Relaxed point defects in YBi3S6 (P21/m)

Each is one defect in a periodic cell, named by the atoms that it adds and removes. Nearby atoms may have rearranged, and its site needn't be the most stable one. Unless it was free, the lattice is the bulk crystal's, which may come from another functional.

S in place of one Y atom (Bi18S37Y5, charge -1), loosely relaxed in r2SCAN+rVV10:
60
Lattice="-3.0404 0 10.9993 11.539 0 0.1132 0 11.8101 0" pbc="T T T"
S 1.105 1.4 0.246
Y 2.061 8.92 0.446
Y 2.098 4.952 0.511
S 4.33 3.131 0.864
S 4.238 6.935 0.856
S 4.352 10.712 0.851
S 10.745 1.029 1.178
S 10.814 4.902 1.29
S 10.807 8.887 1.254
Bi 6.279 1.011 1.742
Bi 6.344 4.936 1.747
Bi 6.367 8.926 1.742
S 8.139 6.924 2.148
S 8.107 10.933 2.137
S 8.065 2.945 2.165
S 1.771 6.91 2.575
S 1.775 10.768 2.652
S 1.825 3.184 2.822
Bi -0.802 6.9 3.282
Bi -0.721 3.043 3.513
Bi -0.703 10.745 3.508
S 5.627 0.928 4.612
Bi 2.618 0.991 4.606
S 5.488 4.829 4.576
S 5.601 8.807 4.632
Bi 2.571 8.884 4.719
Bi 2.579 4.934 4.792
S -0.003 0.989 5.181
S -0.125 5 5.241
S -0.072 8.829 5.217
S 8.488 6.77 5.8
S 8.582 2.862 5.911
S 8.6 10.767 5.986
Bi 5.918 2.908 6.381
Bi 5.868 6.827 6.411
Bi 5.929 10.773 6.386
S 2.957 2.917 6.493
S 2.956 10.87 6.456
S 2.969 7.002 6.628
Bi 9.294 4.935 7.446
Bi 9.303 0.842 7.783
Bi 9.278 8.755 7.843
S 6.822 4.864 8.524
S 6.697 8.715 8.478
S 6.763 0.959 8.557
S 0.485 1.011 8.92
S 0.419 4.928 8.946
S 0.463 8.868 8.929
Bi 2.128 2.965 9.362
Bi 2.164 6.898 9.358
Bi 2.142 10.876 9.358
S -2.364 10.599 9.644
S -2.346 2.959 9.934
S -2.227 6.873 9.897
S 4.302 1.002 10.294
S 4.362 4.978 10.294
S 4.341 8.845 10.309
Y 6.343 3.004 10.643
Y 6.427 10.746 10.597
Y 6.513 6.864 10.687

S in place of one Y atom (Bi18S37Y5, charge -3), relaxed in r2SCAN+rVV10:
60
Lattice="-3.0404 0 10.9993 11.539 0 0.1132 0 11.8101 0" pbc="T T T"
Y 2.093 4.845 0.437
Y 2.074 8.786 0.503
S 4.381 3.056 0.772
S 4.174 6.874 0.861
S 10.857 4.881 1.237
S 10.825 8.936 1.216
S 4.509 10.705 1.193
S 10.685 0.972 1.264
Bi 6.299 1 1.793
Bi 6.358 4.919 1.771
Bi 6.402 8.851 1.829
S 8.077 3.001 2.2
S 8.203 6.849 2.182
S 8.053 10.844 2.245
S 1.743 6.874 2.604
S 1.875 3.023 2.665
S 1.843 10.607 2.865
Bi -0.69 2.941 3.267
Bi -0.728 10.796 3.349
Bi -0.79 6.843 3.437
S 5.545 4.965 4.6
S 5.474 8.932 4.642
Bi 2.564 0.918 4.708
S 5.595 0.994 4.659
Bi 2.542 4.902 4.69
Bi 2.519 8.862 4.877
S -0.079 0.98 5.088
S -0.099 4.906 5.195
S -0.165 8.825 5.243
S 8.501 6.886 5.849
S 8.566 3.03 5.924
S 8.545 10.846 5.954
S 2.991 2.96 6.428
Bi 5.937 2.999 6.385
Bi 5.884 6.917 6.413
Bi 5.933 10.848 6.456
S 2.9 10.835 6.619
S 2.996 6.776 6.686
Bi 9.29 8.809 7.576
Bi 9.3 1.127 7.802
Bi 9.262 4.921 7.806
S 0.621 1.281 8.338
S 6.701 1.061 8.541
S 6.717 5.002 8.515
S 6.771 8.878 8.539
S 0.501 4.982 8.921
S 0.407 8.774 8.942
Bi 2.231 3.036 9.294
Bi 2.227 6.936 9.394
S -2.456 10.851 9.549
Bi 1.716 11.001 9.52
S -2.323 3.049 9.72
S -2.257 6.875 9.884
S 4.241 0.98 10.335
S 4.392 4.988 10.349
S 4.336 8.889 10.354
Y 6.474 2.952 10.693
Y 6.505 6.929 10.707
Y 6.358 10.888 10.726
S -0.875 11.346 10.773

S in place of one Y atom (Bi18S37Y5, charge -5), loosely relaxed in r2SCAN+rVV10:
60
Lattice="-3.0404 0 10.9993 11.539 0 0.1132 0 11.8101 0" pbc="T T T"
Y 2.06 4.903 0.433
Y 2.068 8.895 0.434
S 4.545 3.476 0.744
S 4.552 10.326 0.748
S 4.05 6.897 0.864
S 2.872 0.993 1.204
S 10.816 4.856 1.19
S 10.82 8.924 1.198
S 10.652 0.987 1.337
Bi 5.564 0.996 1.519
Bi 6.475 4.995 1.82
Bi 6.476 8.81 1.825
S 7.922 2.903 2.139
S 7.934 10.899 2.14
S 8.378 6.907 2.174
S 1.729 6.894 2.578
S 1.691 3.403 2.814
S 1.711 10.362 2.827
Bi 10.595 2.987 3.455
Bi -0.757 6.9 3.487
Bi 10.596 10.808 3.452
Bi 2.536 0.977 3.777
S 5.591 0.979 4.493
S 5.469 4.873 4.608
S 5.459 8.898 4.61
S -0.037 0.993 4.904
Bi 2.463 4.935 4.911
Bi 2.458 8.835 4.922
S -0.203 4.949 5.301
S -0.21 8.86 5.303
S 8.5 6.885 5.875
S 8.55 2.891 5.979
S 8.548 10.872 5.977
Bi 5.85 2.914 6.32
Bi 5.85 10.855 6.323
S 2.927 2.84 6.381
Bi 5.916 6.885 6.439
S 2.926 10.937 6.384
S 3.065 6.871 6.847
Bi 9.237 4.865 7.703
Bi 9.239 8.908 7.704
Bi 9.307 0.984 8.059
S 6.689 4.939 8.458
S 6.694 8.834 8.462
S 6.707 0.979 8.622
S 0.627 0.987 8.857
S 0.451 4.934 8.868
S 0.457 8.852 8.869
Bi 2.262 2.997 9.166
Bi 2.268 10.792 9.174
Bi 2.151 6.895 9.458
S -2.365 3.041 9.747
S -2.229 6.897 9.849
S -2.359 10.741 9.75
S 4.144 0.998 10.273
S 4.426 5.026 10.357
S 4.425 8.768 10.356
Y 6.412 2.938 10.717
Y 6.564 6.886 10.681
Y 6.417 10.833 10.719

S in place of one Y atom (Bi18S37Y5, charge -2, atomic moments summing to 0.7 μB), loosely relaxed in r2SCAN+rVV10:
60
Lattice="-3.0404 0 10.9993 11.539 0 0.1132 0 11.8101 0" pbc="T T T"
Y 2.067 4.863 0.442
Y 2.104 8.866 0.47
S 4.17 6.873 0.845
S 4.363 3.058 0.85
S 4.515 10.668 0.93
S 10.836 4.897 1.241
S 10.839 8.934 1.225
S 10.639 0.991 1.288
Bi 6.292 0.986 1.804
Bi 6.344 4.912 1.767
Bi 6.386 8.826 1.821
S 8.051 2.978 2.197
S 8.195 6.85 2.162
S 8.041 10.819 2.253
S 1.756 6.891 2.593
S 1.821 3.061 2.671
S 1.9 10.655 2.793
Bi -0.724 2.974 3.334
Bi -0.697 10.838 3.313
Bi -0.784 6.89 3.404
S 5.595 1.028 4.641
S 5.526 4.971 4.616
S 5.492 8.93 4.613
Bi 2.58 1.002 4.654
Bi 2.508 4.916 4.724
Bi 2.541 8.857 4.813
S -0.051 1.005 5.127
S -0.129 4.952 5.202
S -0.137 8.863 5.207
S 8.497 6.907 5.845
S 8.539 3.011 5.942
S 8.573 10.863 5.939
Bi 5.902 3.011 6.402
Bi 5.876 6.93 6.41
Bi 5.946 10.855 6.416
S 2.913 2.944 6.48
S 2.941 10.874 6.507
S 2.964 6.842 6.657
Bi 9.313 8.785 7.535
Bi 9.266 1.106 7.753
Bi 9.264 4.916 7.832
S 6.712 1.06 8.524
S 6.713 5.011 8.514
S 6.804 8.899 8.52
S 0.582 0.936 8.788
S 0.486 4.905 8.934
S 0.462 8.889 8.957
Bi 2.184 2.928 9.379
Bi 2.179 6.885 9.388
Bi 2.221 10.816 9.384
S -2.517 10.828 9.592
S -2.313 3.053 9.72
S -2.223 6.9 9.863
S 4.294 0.997 10.35
S 4.345 4.95 10.326
S 4.387 8.819 10.353
Y 6.483 2.964 10.692
Y 6.53 6.91 10.695
Y 6.354 10.868 10.736
S -1.189 11.523 10.952

S in place of one Y atom (Bi18S37Y5, charge -4, atomic moments summing to 0.7 μB), relaxed in r2SCAN+rVV10:
60
Lattice="-3.0404 0 10.9993 11.539 0 0.1132 0 11.8101 0" pbc="T T T"
Y 2.021 4.925 0.401
Y 2.026 8.876 0.402
S 4.396 3.411 0.749
S 4.06 6.897 0.783
S 4.426 10.388 0.757
S 10.778 4.888 1.203
S 10.78 8.885 1.21
S 10.602 0.986 1.315
S 3.375 1 1.477
Bi 6.093 0.975 1.702
Bi 6.359 5.006 1.77
Bi 6.368 8.777 1.773
S 7.944 2.995 2.167
S 8.242 6.888 2.165
S 7.958 10.787 2.172
S 1.713 6.894 2.546
S 1.676 3.253 2.71
S 1.691 10.534 2.712
Bi -0.868 2.96 3.375
Bi -0.793 6.897 3.415
Bi -0.858 10.83 3.375
Bi 2.623 0.988 4.12
S 5.604 0.985 4.584
S 5.492 4.869 4.6
S 5.491 8.909 4.599
Bi 2.467 4.916 4.805
Bi 2.473 8.861 4.805
S -0.048 0.993 5.012
S -0.184 4.956 5.239
S -0.181 8.845 5.24
S 8.49 6.891 5.871
S 8.539 2.898 5.992
S 8.541 10.872 5.988
S 2.91 2.864 6.373
Bi 5.881 2.946 6.383
Bi 5.907 6.891 6.386
Bi 5.885 10.835 6.382
S 2.911 10.922 6.366
S 2.971 6.89 6.675
Bi 9.221 4.875 7.719
Bi 9.224 8.905 7.717
Bi 9.312 0.986 8.022
S 6.678 4.956 8.478
S 6.682 8.821 8.478
S 6.724 0.98 8.604
S 0.431 4.935 8.828
S 0.435 8.853 8.836
S 0.567 0.982 8.91
Bi 2.187 2.984 9.241
Bi 2.198 10.803 9.239
Bi 2.134 6.892 9.357
S -2.362 3.047 9.747
S -2.269 6.897 9.827
S -2.358 10.74 9.754
S 4.201 0.994 10.264
S 4.359 4.99 10.326
S 4.364 8.794 10.329
Y 6.427 2.941 10.703
Y 6.505 6.882 10.674
Y 6.431 10.826 10.705

S in place of one Bi atom (Bi17S37Y6, charge +1), relaxed in r2SCAN+rVV10:
60
Lattice="-3.0404 0 10.9993 11.539 0 0.1132 0 11.8101 0" pbc="T T T"
Y 1.973 4.902 0.442
Y 1.97 8.889 0.44
Y 2.04 0.988 0.451
S 4.126 3.007 0.8
S 4.344 6.889 0.841
S 4.125 10.772 0.795
S 10.801 0.978 1.255
S 10.68 4.903 1.298
S 10.686 8.864 1.296
S 6.883 0.987 1.541
Bi 6.212 4.917 1.727
Bi 6.208 8.866 1.725
S 7.936 2.655 2.178
S 7.947 6.896 2.18
S 7.928 11.137 2.197
S 1.728 6.888 2.532
S 1.721 2.953 2.579
S 1.723 10.826 2.58
Bi -0.75 2.918 3.45
Bi -0.798 6.887 3.378
Bi -0.748 10.855 3.449
S 5.606 0.983 4.553
S 5.575 4.925 4.608
S 5.577 8.849 4.606
Bi 2.659 0.983 4.699
Bi 2.571 4.913 4.703
Bi 2.573 8.861 4.701
S -0.03 0.984 5.204
S -0.069 4.921 5.161
S -0.068 8.858 5.16
S 8.566 6.885 5.932
S 8.568 2.956 5.952
S 8.571 10.812 5.951
Bi 5.899 2.922 6.337
Bi 5.9 10.855 6.334
Bi 5.929 6.888 6.389
S 2.917 2.951 6.478
S 2.92 6.889 6.479
S 2.918 10.825 6.476
Bi 9.236 0.982 7.725
Bi 9.252 4.933 7.721
Bi 9.253 8.842 7.721
S 6.658 0.98 8.555
S 6.748 4.931 8.553
S 6.749 8.84 8.553
S 0.405 0.977 8.922
S 0.491 4.965 8.925
S 0.489 8.799 8.925
Bi 2.264 6.883 9.302
Bi 2.092 2.97 9.378
Bi 2.092 10.798 9.373
S -2.243 2.957 9.832
S -2.245 10.826 9.832
S -2.25 6.89 9.88
S 4.318 4.855 10.345
S 4.322 8.926 10.347
S 4.438 0.979 10.512
Y 6.58 2.96 10.661
Y 6.45 6.881 10.693
Y 6.578 10.798 10.664

Y in place of one S atom (Bi18S35Y7, charge +1), relaxed in r2SCAN+rVV10:
60
Lattice="-3.0404 0 10.9993 11.539 0 0.1132 0 11.8101 0" pbc="T T T"
Y 1.999 1.003 0.404
Y 2.066 4.959 0.413
Y 2.053 8.86 0.405
S 4.195 10.82 0.694
S 4.188 2.957 0.769
S 4.213 6.905 0.817
S 10.788 4.977 1.245
S 10.772 8.847 1.26
S 10.641 0.991 1.406
Bi 5.988 0.912 1.827
Bi 6.24 4.973 1.902
Bi 6.26 8.799 1.865
S 8.013 6.894 2.247
S 7.958 10.897 2.247
S 7.878 2.89 2.291
S 1.836 3.02 2.506
S 1.864 10.813 2.531
S 1.749 6.917 2.553
Bi -0.574 3.284 3.286
Bi -0.579 10.556 3.316
Bi -0.741 6.927 3.467
Y 8.83 1.045 4.05
S 5.479 8.489 4.536
Bi 2.536 0.998 4.619
Bi 2.725 4.951 4.742
Bi 2.739 8.797 4.69
S 5.566 4.689 4.757
S -0.198 1.03 5.034
S -0.008 4.985 5.212
S -0.02 8.838 5.229
Bi 5.708 11.436 5.467
S 8.429 10.963 5.91
S 8.376 2.866 6.045
S 8.561 6.861 6.012
S 3.059 10.934 6.346
S 2.775 2.915 6.439
Bi 5.904 6.759 6.449
S 2.92 6.886 6.525
Bi 5.684 2.58 6.577
Bi 9.207 4.939 7.823
Bi 9.116 8.823 7.811
Bi 9.18 0.964 7.899
S 6.652 8.849 8.58
S 6.75 4.924 8.688
S 6.717 0.992 8.758
S 0.483 0.982 8.898
S 0.465 4.938 8.934
S 0.465 8.844 8.897
Bi 2.196 2.953 9.333
Bi 2.223 10.829 9.272
Bi 2.178 6.903 9.358
S -2.27 6.933 9.821
S -2.263 2.959 9.931
S -2.309 10.838 9.918
S 4.181 0.972 10.426
S 4.274 8.876 10.39
S 4.284 4.891 10.457
Y 6.426 2.936 10.736
Y 6.391 6.912 10.658
Y 6.395 10.824 10.677

Y in place of one S atom (Bi18S35Y7, charge +3), loosely relaxed in r2SCAN+rVV10:
60
Lattice="-3.0404 0 10.9993 11.539 0 0.1132 0 11.8101 0" pbc="T T T"
Y 1.986 0.992 0.42
Y 2.05 4.948 0.414
Y 2.046 8.844 0.413
S 4.166 2.95 0.731
S 4.169 10.814 0.726
S 4.198 6.883 0.807
S 10.77 4.938 1.224
S 10.76 8.84 1.238
S 10.623 0.979 1.383
Bi 6.037 0.979 1.655
Bi 6.239 4.967 1.854
Bi 6.249 8.807 1.857
S 7.9 2.887 2.273
S 7.995 6.885 2.252
S 7.908 10.891 2.272
S 1.824 2.991 2.519
S 1.835 10.797 2.522
S 1.737 6.894 2.555
Bi -0.602 3.283 3.256
Bi -0.595 10.51 3.253
Bi -0.75 6.896 3.494
Y 8.812 0.993 4.046
Bi 2.425 0.992 4.727
S 5.581 4.845 4.668
Bi 2.7 4.967 4.719
Bi 2.7 8.819 4.715
S 5.586 8.935 4.672
S -0.181 1 5.094
S -0.008 4.964 5.211
S -0.002 8.823 5.212
S 8.498 2.888 5.971
S 8.602 6.89 5.986
S 8.5 10.89 5.963
Bi 5.841 2.701 6.346
Bi 5.842 11.073 6.345
Bi 5.955 6.886 6.43
S 2.894 10.863 6.444
S 2.892 2.928 6.45
S 2.973 6.893 6.511
Bi 9.206 4.973 7.811
Bi 9.206 8.816 7.813
Bi 9.273 0.987 7.933
S 6.666 0.984 8.592
S 6.688 4.93 8.561
S 6.688 8.849 8.556
S 0.45 0.972 8.903
S 0.439 4.95 8.905
S 0.441 8.807 8.904
Bi 2.144 2.978 9.272
Bi 2.145 10.779 9.267
Bi 2.184 6.879 9.355
S -2.318 6.894 9.826
S -2.33 2.931 9.882
S -2.333 10.852 9.885
S 4.206 0.98 10.383
S 4.274 4.878 10.408
S 4.277 8.889 10.406
Y 6.402 2.946 10.699
Y 6.345 6.883 10.669
Y 6.405 10.817 10.698

Y in place of one S atom (Bi18S35Y7, charge +5), loosely relaxed in r2SCAN+rVV10:
60
Lattice="-3.0404 0 10.9993 11.539 0 0.1132 0 11.8101 0" pbc="T T T"
Y 2.29 0.986 0.352
Y 2.035 4.919 0.415
Y 2.033 8.873 0.41
S 4.253 2.993 0.707
S 4.247 10.769 0.701
S 4.387 6.881 0.842
S 10.773 4.923 1.196
S 10.772 8.854 1.193
Bi 6.123 0.974 1.473
Bi 6.365 4.939 1.762
Bi 6.367 8.828 1.769
S 8.134 2.762 2.07
S 8.141 11.009 2.09
S 8.059 6.886 2.192
S 1.769 2.904 2.465
S 1.781 6.892 2.471
S 1.769 10.884 2.462
Bi -0.718 6.889 3.322
Bi -0.632 3.238 3.374
Bi -0.631 10.546 3.372
Y 8.348 0.993 4.208
S 5.669 0.99 4.593
S 5.647 4.917 4.616
Bi 2.727 4.952 4.633
Bi 2.725 8.833 4.629
S 5.641 8.874 4.62
Bi 2.39 0.989 4.669
S -0.235 0.989 5.049
S 0.039 4.984 5.165
S 0.036 8.8 5.163
S 8.536 2.967 6.001
S 8.655 6.898 5.972
S 8.522 10.82 5.999
S 2.912 2.969 6.394
Bi 5.86 2.997 6.435
S 2.973 6.895 6.413
Bi 5.953 6.895 6.368
S 2.907 10.818 6.39
Bi 5.854 10.799 6.442
Bi 9.299 5.023 7.777
Bi 9.298 8.782 7.776
Bi 9.29 0.989 7.991
S 6.754 4.938 8.505
S 6.753 8.844 8.505
S 6.726 0.986 8.583
S 0.517 0.971 8.82
S 0.432 4.944 8.926
S 0.43 8.807 8.924
Bi 2.18 2.984 9.2
Bi 2.179 10.77 9.197
Bi 2.174 6.876 9.311
S -2.293 6.896 9.793
S -2.349 2.817 10.007
S -2.346 10.962 10.001
S 4.269 0.972 10.175
S 4.302 4.913 10.308
S 4.305 8.858 10.315
Y 6.361 3.057 10.515
Y 6.359 10.711 10.518
Y 6.423 6.885 10.655

Y in place of one S atom (Bi18S35Y7, charge -1), loosely relaxed in r2SCAN+rVV10:
60
Lattice="-3.0404 0 10.9993 11.539 0 0.1132 0 11.8101 0" pbc="T T T"
Y 2.016 0.993 0.481
Y 1.997 4.907 0.491
Y 1.995 8.882 0.495
S 4.149 2.995 0.772
S 4.147 10.765 0.77
S 4.215 6.886 0.859
S 10.738 0.979 1.214
S 10.709 4.948 1.182
S 10.704 8.823 1.181
Bi 6.023 0.98 1.52
Bi 6.217 4.921 1.837
Bi 6.224 8.859 1.838
S 7.932 2.837 2.181
S 7.945 10.946 2.183
S 7.937 6.888 2.256
S 1.792 2.963 2.541
S 1.695 6.889 2.533
S 1.794 10.824 2.54
Bi -0.664 10.724 3.248
Bi -0.663 3.061 3.251
Bi -0.794 6.891 3.358
Y 8.164 0.993 4.289
Bi 4.686 0.993 4.363
S 5.489 4.955 4.719
S 5.494 8.819 4.722
Bi 2.493 4.847 4.832
Bi 2.493 8.922 4.824
S -0.65 0.989 4.932
S -0.169 4.941 5.171
S -0.166 8.843 5.169
S 8.48 6.885 6.026
S 8.31 2.972 6.059
S 8.308 10.805 6.057
S 2.69 2.94 6.525
Bi 5.542 2.931 6.461
S 2.82 6.888 6.533
Bi 5.843 6.888 6.503
S 2.691 10.829 6.523
Bi 5.538 10.852 6.456
Bi 9.263 0.98 7.828
Bi 9.205 8.8 7.847
Bi 9.209 4.98 7.852
S 6.773 0.983 8.573
S 6.713 4.953 8.646
S 6.711 8.815 8.645
S 0.466 0.974 8.965
S 0.419 4.948 8.975
S 0.418 8.813 8.97
Bi 2.189 2.97 9.216
Bi 2.185 10.79 9.212
Bi 2.144 6.88 9.353
S -2.285 6.893 9.832
S -2.279 2.948 9.855
S -2.28 10.834 9.852
S 4.324 0.991 10.077
S 4.256 4.885 10.414
S 4.259 8.887 10.414
Y 6.434 2.912 10.623
Y 6.437 10.848 10.622
Y 6.376 6.879 10.698

Y in place of one S atom (Bi18S35Y7, charge -3), loosely relaxed in r2SCAN+rVV10:
60
Lattice="-3.0404 0 10.9993 11.539 0 0.1132 0 11.8101 0" pbc="T T T"
Y 2.052 1.001 0.318
Y 2.055 8.868 0.346
Y 2.064 4.968 0.374
S 4.134 10.866 0.389
S 4.338 2.805 0.579
Y 6.429 0.981 0.652
S 4.233 6.892 0.727
S 10.852 1.045 1.264
S 10.825 5.031 1.293
S 10.816 8.771 1.261
Bi 6.357 4.868 1.696
Bi 6.382 8.879 1.7
S 8.006 10.943 1.91
S 7.921 2.792 1.993
S 8.037 6.88 2.198
S 1.661 10.886 2.408
S 1.792 3.007 2.474
S 1.848 6.956 2.513
Bi 4.817 11.731 3.059
Bi -0.796 2.972 3.283
Bi -0.842 10.837 3.323
Bi -0.624 6.99 3.463
Bi 2.443 1.077 4.497
Bi 3.003 9.115 4.533
Bi 2.715 5.023 4.639
S 5.721 4.849 4.664
S 5.784 8.788 4.687
S 6.458 1.007 4.765
S -0.37 1.005 4.991
S 0.093 4.933 5.134
S 0.168 8.986 5.086
S 8.717 10.623 5.945
S 8.664 3.066 5.975
S 8.697 6.843 5.951
S 3.138 2.969 6.287
S 3.226 11.045 6.35
Bi 5.988 6.874 6.389
S 3.07 7.016 6.372
Bi 6.068 2.925 6.491
Bi 6.256 11.069 6.694
Bi 8.923 0.893 7.601
Bi 9.398 4.929 7.787
Bi 9.41 8.725 7.765
S 0.245 1.095 8.502
S 6.85 4.907 8.62
S 6.85 8.79 8.582
S 0.44 8.743 8.834
S 0.453 4.971 8.914
Bi 2.1 11.161 8.906
Bi 2.205 2.67 9.045
Bi 2.151 6.884 9.238
S 5.34 0.998 9.673
S -2.237 2.961 9.828
S -2.267 10.849 9.785
S -2.286 6.882 9.891
S 4.364 4.916 10.301
S 4.356 8.86 10.257
Y 6.444 6.884 10.664
Y 6.598 10.678 10.706
Y 6.609 3.091 10.766

Y in place of one S atom (Bi18S35Y7, charge +2, atomic moments summing to 0.7 μB), loosely relaxed in r2SCAN+rVV10:
60
Lattice="-3.0404 0 10.9993 11.539 0 0.1132 0 11.8101 0" pbc="T T T"
Y 1.992 0.995 0.417
Y 2.055 4.951 0.417
Y 2.049 8.852 0.409
S 4.179 2.95 0.745
S 4.179 10.818 0.71
S 4.208 6.892 0.812
S 10.778 4.957 1.243
S 10.767 8.842 1.251
S 10.623 0.983 1.396
Bi 6.024 0.951 1.721
Bi 6.249 8.806 1.847
Bi 6.242 4.97 1.864
S 7.997 6.893 2.244
S 7.891 2.888 2.285
S 7.931 10.888 2.26
S 1.832 2.998 2.517
S 1.845 10.8 2.53
S 1.739 6.902 2.554
Bi -0.588 3.266 3.278
Bi -0.591 10.537 3.286
Bi -0.756 6.899 3.461
Y 8.797 1.007 4.062
S 5.552 8.731 4.611
Bi 2.483 0.975 4.691
S 5.581 4.806 4.701
Bi 2.707 4.955 4.724
Bi 2.701 8.799 4.696
S -0.177 1.01 5.068
S -0.005 4.972 5.207
S -0.01 8.819 5.207
Bi 5.767 11.204 5.899
S 8.457 2.89 6.009
S 8.586 6.881 6.003
S 8.483 10.916 5.953
Bi 5.772 2.711 6.437
S 2.849 2.921 6.443
S 2.925 10.876 6.409
Bi 5.936 6.846 6.461
S 2.95 6.888 6.512
Bi 9.222 4.964 7.814
Bi 9.163 8.822 7.822
Bi 9.2 0.981 7.931
S 6.739 4.932 8.631
S 6.677 8.844 8.573
S 6.67 0.995 8.675
S 0.457 0.976 8.895
S 0.454 4.947 8.92
S 0.456 8.823 8.9
Bi 2.157 2.967 9.291
Bi 2.175 10.8 9.263
Bi 2.189 6.892 9.355
S -2.282 6.912 9.835
S -2.29 2.949 9.919
S -2.322 10.847 9.908
S 4.192 0.98 10.421
S 4.283 4.884 10.422
S 4.276 8.881 10.389
Y 6.422 2.942 10.714
Y 6.374 6.897 10.662
Y 6.402 10.824 10.676

Y in place of one S atom (Bi18S35Y7, charge +4, atomic moments summing to 0.6 μB), loosely relaxed in r2SCAN+rVV10:
60
Lattice="-3.0404 0 10.9993 11.539 0 0.1132 0 11.8101 0" pbc="T T T"
Y 1.988 0.991 0.422
Y 2.031 4.948 0.408
Y 2.029 8.843 0.411
S 4.162 2.961 0.721
S 4.164 10.807 0.718
S 4.188 6.885 0.796
S 10.757 4.947 1.225
S 10.748 8.83 1.238
S 10.605 0.979 1.426
Bi 6.012 0.982 1.643
Bi 6.232 4.972 1.827
Bi 6.237 8.809 1.832
S 7.886 2.889 2.266
S 7.983 6.888 2.257
S 7.891 10.893 2.267
S 1.829 3 2.519
S 1.722 6.894 2.54
S 1.834 10.789 2.524
Bi -0.582 3.302 3.275
Bi -0.582 10.489 3.277
Bi -0.756 6.893 3.484
Y 8.869 0.994 3.966
Bi 2.417 0.99 4.725
S 5.61 4.851 4.691
Bi 2.699 4.97 4.716
Bi 2.699 8.815 4.714
S 5.611 8.922 4.695
S -0.159 1 5.117
S 0.007 4.975 5.222
S 0.011 8.809 5.223
S 8.521 10.909 5.943
S 8.518 2.865 5.953
S 8.62 6.89 5.986
S 2.908 2.946 6.446
Bi 5.956 6.886 6.401
S 2.913 10.845 6.442
Bi 5.894 2.858 6.471
S 2.991 6.891 6.512
Bi 5.898 10.913 6.474
Bi 9.256 4.964 7.777
Bi 9.257 8.822 7.786
Bi 9.26 0.984 7.936
S 6.675 4.817 8.476
S 6.673 8.961 8.472
S 6.68 0.981 8.656
S 0.443 0.973 8.893
S 0.414 4.96 8.9
S 0.416 8.802 8.902
Bi 2.124 2.976 9.256
Bi 2.164 6.881 9.34
Bi 2.127 10.787 9.255
S -2.416 6.897 9.767
S -2.326 2.933 9.894
S -2.332 10.847 9.898
S 4.183 0.982 10.375
S 4.278 4.885 10.407
S 4.281 8.884 10.41
Y 6.401 2.923 10.733
Y 6.294 6.881 10.709
Y 6.402 10.842 10.738

Y in place of one S atom (Bi18S35Y7, charge -2, atomic moments summing to 0.7 μB), loosely relaxed in r2SCAN+rVV10:
60
Lattice="-3.0404 0 10.9993 11.539 0 0.1132 0 11.8101 0" pbc="T T T"
Y 2.053 0.993 0.328
Y 2.071 4.951 0.38
Y 2.055 8.879 0.354
S 4.138 10.856 0.43
S 4.326 2.833 0.61
Y 6.41 1 0.743
S 4.235 6.897 0.694
S 10.831 1.036 1.224
S 10.818 8.79 1.238
S 10.829 5.012 1.265
Bi 6.365 4.894 1.707
Bi 6.377 8.88 1.719
S 8 10.939 1.902
S 7.933 2.821 1.991
S 8.055 6.892 2.179
S 1.65 10.897 2.424
S 1.776 2.984 2.484
S 1.85 6.953 2.503
Bi 4.779 11.716 3.112
Bi -0.808 2.979 3.281
Bi -0.857 10.839 3.313
Bi -0.633 6.986 3.442
Bi 2.396 1.075 4.545
Bi 2.977 9.098 4.537
Bi 2.701 5.018 4.632
S 5.714 4.846 4.656
S 5.779 8.81 4.696
S 6.445 1.005 4.79
S -0.407 1.005 4.993
S 0.075 4.934 5.118
S 0.147 8.975 5.07
S 8.683 6.841 5.939
S 8.691 10.622 5.944
S 8.645 3.068 5.967
S 3.112 2.995 6.315
Bi 5.978 6.879 6.378
S 3.059 7.006 6.366
S 3.168 10.995 6.378
Bi 6.054 2.938 6.492
Bi 6.249 11.069 6.721
Bi 8.946 0.896 7.623
Bi 9.396 4.916 7.743
Bi 9.417 8.737 7.719
S 0.331 1.039 8.559
S 6.881 4.912 8.613
S 6.886 8.784 8.578
S 0.528 8.801 8.792
S 0.534 4.938 8.874
Bi 2.135 11.013 8.944
Bi 2.172 2.807 9.057
Bi 2.261 6.904 9.258
S 5.185 1 9.67
S -2.215 2.95 9.81
S -2.251 10.846 9.775
S -2.195 6.881 9.87
S 4.353 8.85 10.245
S 4.362 4.93 10.282
Y 6.607 3.074 10.734
Y 6.494 6.883 10.654
Y 6.598 10.701 10.68
